Relaxed crystal structures

SrLaZnRuO6 (Pc), relaxed in r2SCAN:
{"group": "Pc", "cell": {"a": 5.588, "b": 5.617, "c": 9.661, "beta": 125.26}, "sites": [["Sr", "2a", 0, 0.2193, 0], ["La", "2a", 0.4882, 0.2883, 0.5012], ["Zn", "2a", 0.7449, 0.2446, 0.2506], ["Ru", "2a", 0.2448, 0.2488, 0.75], ["O", "2a", 0.0073, 0.4623, 0.7838], ["O", "2a", 0.0833, 0.0323, 0.2892], ["O", "2a", 0.42, 0.4791, 0.2128], ["O", "2a", 0.4849, 0.0457, 0.7101], ["O", "2a", 0.5497, 0.2673, 0.9919], ["O", "2a", 0.9237, 0.2389, 0.5072]]}

BaLaMgRuO6 (I-4), relaxed in r2SCAN:
{"group": "I-4", "cell": {"a": 5.605, "c": 8.063}, "sites": [["Ba", "2a", 0, 0, 0], ["La", "2b", 0, 0, 0.5], ["Mg", "2c", 0, 0.5, 0.25], ["Ru", "2d", 0, 0.5, 0.75], ["O", "4f", 0, 0.5, 0.5074], ["O", "8g", 0.2007, 0.215, 0.7346]]}

NaCa3RuO6 (R-3c), relaxed in r2SCAN:
{"group": "R-3c", "cell": {"a": 9.209, "c": 11.133}, "sites": [["Na", "6a", 0, 0, 0.25], ["Ca", "18e", 0.3557, 0, 0.25], ["Ru", "6b", 0, 0, 0], ["O", "36f", 0.0309, 0.1886, 0.3999]]}

SrLaZnRuO6 (F-43m), relaxed in r2SCAN:
{"group": "F-43m", "cell": {"a": 7.888}, "sites": [["Ru", "4a", 0, 0, 0], ["Zn", "4b", 0.5, 0.5, 0.5], ["Sr", "4c", 0.25, 0.25, 0.25], ["La", "4d", 0.75, 0.75, 0.75], ["O", "24f", 0.2445, 0, 0]]}
